In5As2PSO2 (Pmm2)

In5As2PSO2 was derived from In5As3S3 (Pmm2; itself a constructed crystal) by replacing 66.7% of the S by O in an ordered pattern, then replacing 33.3% of the As by P in an ordered pattern.

Method
r2SCAN: meta-GGA DFT (our DFT code), gave the structure
PBEsol: plane-wave DFT (our DFT code), relaxed for itself
MACE-MPA-0+D3(BJ): machine-learned potential, relaxed for itself
N12: plane-wave DFT (VASP), relaxed for itself

Computing times, on virtual CPUs of a shared Intel Xeon server
Method | k-points | One run
r2SCAN (our DFT code) | 7×2×5 | 4.1 min on 1 CPU
PBEsol (our DFT code) | 7×2×5 | 2.1 min on 1 CPU
N12 (VASP) | 7×2×5 | not given
r2SCAN+rVV10 (our DFT code) | 7×2×5 | 1.8 min on 6 CPUs
PBE0-1/3 (VASP) | 4×1×3 | not given
HSE06 (VASP) | 4×1×3 | not given
MACE-MPA-0+D3(BJ) | n/a | under 1 s on 1 CPU
One run is the wall time to compute the 11-atom cell from scratch, at fixed geometry with those k-points, plus any analysis of its bands, orbitals and charges, which differs between methods.

The formation energy's elemental references include orthorhombic P and the S8 molecule. N12 is a nonseparable gradient functional of the Minnesota family, fitted to molecules and solids.

Structure
{"space_group": "Pmm2 (No. 25)", "abc_angstrom": [3.944, 12.5, 5.761], "angles": [90, 90, 90], "sites": [["S", "1b", 0, 0.5, 0.8681], ["O", "2h", 0.5, 0.301, 0.2334], ["P", "1c", 0.5, 0, 0.2516], ["As", "2g", 0, 0.184, 0.7624], ["In", "1a", 0, 0, 0.9775], ["In", "2g", 0, 0.3364, 0.0838], ["In", "2h", 0.5, 0.1759, 0.4768]]}

Properties
Property | Method and value
Formation energy (eV/atom) | r2SCAN gives −0.665, PBEsol gives −0.490, MACE-MPA-0+D3(BJ) gives −0.543, N12 gives −0.463
Volume per atom (Å³) | r2SCAN gives 25.82, PBEsol gives 25.57, MACE-MPA-0+D3(BJ) gives 25.56, N12 gives 25.53

It has no band gap in r2SCAN.

Stability
At 0 K, r2SCAN finds it unstable, with imaginary vibration at the zone centre (down to 28i cm⁻¹).